Relaxed surfaces of Ge4TeSe3 (Pmn21)

Miller indices refer to the conventional cell with roughly a = 11.5 Å, b = 5.9 Å, c = 5.9 Å. A slab's termination, or an adsorbate's site, needn't be the most stable one. Unless it was free, the lattice is the bulk crystal's, which may come from another functional.

A (100) slab (8 Ge, 6 Se and 2 Te atoms), relaxed in r2SCAN+rVV10 with the first 8 atoms held:
16
Lattice="5.8173 0 0 0 5.8226 0 0 0 22.8875" pbc="T T F"
Se 4.439 0.157 10.042
Ge 4.419 2.725 10.042
Te 1.425 3.037 10.042
Ge 1.214 5.819 10.042
Ge 4.142 5.638 12.845
Se 1.57 0.137 12.894
Se 4.248 3.048 12.906
Ge 1.676 2.727 12.954
Ge 1.739 2.686 7.301
Se 1.638 0.142 7.417
Se 4.257 3.071 7.416
Ge 4.146 5.612 7.445
Ge 4.629 2.877 15.485
Ge 1.339 5.618 15.485
Se 1.349 3.094 15.596
Te 4.409 0.16 15.7

A (110) slab (16 Ge, 12 Se and 4 Te atoms), relaxed in r2SCAN+rVV10 with the first 12 atoms held:
32
Lattice="5.8226 0 0 0 12.8256 0 0 0 24.5761" pbc="T T F"
Ge 5.638 10.807 10.77
Se 3.048 10.812 10.892
Se 0.137 4.295 11.097
Ge 2.727 4.193 11.164
Ge 5.819 6.998 12.074
Te 0.126 0.463 12.314
Te 3.037 6.902 12.262
Ge 2.907 0.367 12.502
Ge 5.638 3.172 13.412
Se 3.048 3.07 13.479
Se 0.137 9.378 13.684
Ge 2.727 9.384 13.806
Te 0.153 2.941 7.046
Ge 2.888 3.05 7.46
Se 3.111 5.29 8.519
Se 0.153 11.977 8.544
Ge 5.618 5.241 8.574
Ge 2.707 12.035 8.649
Ge 5.725 1.569 9.422
Se 3.048 1.593 9.613
Se 0.169 8.203 9.854
Ge 2.673 8.252 9.874
Ge 5.584 11.939 14.702
Se 3.081 11.987 14.722
Se 0.137 5.772 14.963
Ge 2.813 5.796 15.154
Ge 5.618 8.156 15.927
Ge 2.706 2.124 16.002
Se 3.064 8.214 16.032
Se 0.2 2.075 16.057
Ge 5.799 4.315 17.116
Te 3.064 4.424 17.53

A (010) slab (16 Ge, 12 Se and 4 Te atoms), relaxed in r2SCAN+rVV10 with the first 16 atoms held:
32
Lattice="5.8226 0 0 0 11.4305 0 0 0 23.4663" pbc="T T F"
Ge 5.638 2.803 10.058
Ge 5.638 8.627 10.058
Se 3.048 2.863 10.164
Se 3.048 8.567 10.164
Ge 2.725 0 10.335
Te 0.126 5.715 10.308
Se 0.157 0 10.355
Ge 2.907 5.715 10.519
Ge 5.819 0 12.947
Se 3.068 5.715 13.111
Ge 5.636 5.715 13.131
Te 3.037 0 13.158
Se 0.137 2.852 13.303
Se 0.137 8.579 13.303
Ge 2.727 2.912 13.409
Ge 2.727 8.518 13.409
Te 3.082 0 7.336
Ge 5.521 5.715 7.539
Se 0.131 2.837 7.566
Ge 2.717 2.936 7.649
Se 3.093 5.715 7.636
Ge 2.717 8.494 7.649
Se 0.131 8.593 7.566
Ge 5.719 0 7.682
Se 0.182 0 15.83
Ge 5.628 2.779 15.817
Ge 2.807 5.715 15.784
Ge 5.628 8.651 15.817
Ge 2.61 0 15.927
Se 3.042 2.878 15.9
Se 3.042 8.553 15.9
Te 0.17 5.715 16.13

A (210) slab (24 Ge, 18 Se and 6 Te atoms), relaxed in r2SCAN+rVV10 with the first 16 atoms held:
48
Lattice="5.8226 0 0 0 16.3101 0 0 0 24.4106" pbc="T T F"
Se 0.157 4.844 11.24
Ge 2.725 4.858 11.225
Te 0.126 13.032 11.207
Ge 2.727 0.625 11.302
Se 0.137 0.743 11.271
Se 0.137 8.89 11.263
Ge 2.727 8.856 11.38
Ge 2.907 12.882 11.354
Ge 5.638 7.021 13.031
Ge 5.819 2.995 13.056
Se 3.048 6.987 13.148
Se 3.048 15.134 13.14
Ge 5.638 15.252 13.108
Te 3.037 2.845 13.204
Se 3.068 11.033 13.171
Ge 5.636 11.019 13.185
Te 0.103 0.868 6.945
Ge 2.616 4.778 7.204
Se 0.128 4.913 7.234
Se 0.165 8.972 7.165
Ge 2.628 9.16 7.202
Se 0.114 13.048 7.225
Ge 2.637 13.088 7.277
Ge 2.792 0.842 7.359
Ge 0.02 7.043 8.813
Ge 5.676 15.118 8.843
Ge 5.678 2.95 8.878
Te 3.042 7.009 8.936
Ge 5.656 11.124 8.887
Se 2.989 15.102 8.948
Se 2.991 2.916 8.978
Se 2.994 11.15 8.96
Se 0.08 12.961 15.432
Se 0.077 0.776 15.463
Se 0.083 4.727 15.451
Ge 2.745 4.753 15.524
Te 0.131 8.868 15.474
Ge 2.767 12.927 15.532
Ge 2.764 0.759 15.568
Ge 2.931 8.835 15.598
Ge 5.548 2.789 17.133
Ge 5.704 15.035 17.051
Se 3.025 2.83 17.186
Ge 5.539 6.717 17.208
Se 3.076 6.905 17.245
Se 3.04 10.964 17.177
Ge 5.527 11.099 17.206
Te 3.014 15.009 17.465

A (310) slab (32 Ge, 24 Se and 8 Te atoms), relaxed in r2SCAN+rVV10 with the first 25 atoms held:
64
Lattice="5.8226 0 0 0 20.862 0 0 0 27.7075" pbc="T T F"
Ge 2.727 16.19 11.25
Ge 5.819 10.114 11.749
Te 3.037 9.937 11.864
Te 0.126 20.319 11.896
Ge 2.907 20.143 12.012
Ge 5.638 14.067 12.51
Se 3.048 14.011 12.619
Se 0.137 3.387 12.745
Ge 2.727 3.266 12.753
Se 3.068 17.974 13.432
Ge 5.636 17.957 13.443
Se 0.157 7.415 13.516
Ge 2.725 7.432 13.505
Se 3.048 1.141 14.203
Ge 5.638 1.262 14.195
Se 0.137 11.379 14.329
Ge 2.727 11.323 14.438
Ge 5.819 5.247 14.936
Te 3.037 5.071 15.051
Te 0.126 15.452 15.084
Ge 2.907 15.276 15.199
Ge 5.638 9.2 15.698
Se 3.048 9.145 15.806
Ge 2.727 19.261 15.94
Se 0.137 19.383 15.932
Se 0.163 17.227 7.272
Ge 2.663 17.342 7.32
Se 0.127 0.331 7.989
Ge 2.652 0.322 8.077
Te 0.106 4.389 8.544
Te 3.055 14.957 8.583
Ge 5.779 15.21 8.713
Ge 2.792 4.279 8.94
Ge 5.676 19.019 9.265
Se 3.006 18.977 9.391
Ge 2.596 8.181 9.633
Se 0.133 8.311 9.689
Ge 5.69 2.023 10.013
Se 2.993 1.959 10.103
Se 0.183 12.326 10.415
Ge 2.667 12.464 10.51
Se 2.988 5.983 10.948
Ge 5.68 6.063 10.87
Se 0.098 16.273 11.151
Se 3.047 13.133 16.715
Ge 5.66 13.091 16.716
Ge 2.795 2.509 16.927
Se 0.106 2.562 16.862
Se 3.043 17.036 17.2
Ge 5.549 17.166 17.284
Se 0.109 6.427 17.616
Ge 2.778 6.405 17.701
Ge 5.72 0.228 17.979
Te 3.062 0.105 18.329
Te 0.167 10.423 18.379
Ge 2.972 10.312 18.542
Ge 5.575 4.199 18.896
Se 3.055 4.213 18.953
Ge 2.733 14.24 19.08
Se 0.169 14.303 19.057
Ge 5.584 8.018 19.727
Se 3.118 8.166 19.842
Se 3.081 12.154 20.447
Ge 5.594 12.269 20.485

A (100) slab (16 Ge, 12 Se and 4 Te atoms), relaxed in r2SCAN+rVV10 with the first 8 atoms held:
32
Lattice="5.8226 0 0 0 11.6346 0 0 0 25.7997" pbc="T T F"
Ge 5.638 1.676 12.845
Ge 5.638 7.493 12.845
Se 3.048 1.57 12.906
Se 0.137 4.248 12.894
Se 3.048 7.387 12.906
Se 0.137 10.065 12.894
Ge 2.727 4.142 12.954
Ge 2.727 9.959 12.954
Se 3.061 7.422 7.346
Ge 2.698 9.892 7.284
Se 0.156 9.926 7.354
Ge 5.62 7.453 7.455
Ge 2.746 7.171 9.917
Ge 0.032 10.457 9.927
Te 3.08 4.384 9.976
Se 0.138 7.177 10.044
Te 3.079 10.223 10.043
Se 0.212 1.418 10.062
Ge 2.712 1.45 10.286
Ge 5.79 4.473 10.294
Ge 2.879 7.162 15.506
Ge 5.624 10.184 15.514
Se 3.124 10.216 15.738
Te 0.168 1.412 15.757
Se 3.049 4.458 15.756
Te 0.169 7.25 15.824
Ge 2.943 1.177 15.873
Ge 5.658 4.464 15.883
Ge 2.709 4.182 18.345
Se 3.067 1.708 18.446
Ge 5.609 1.742 18.515
Se 0.15 4.213 18.453
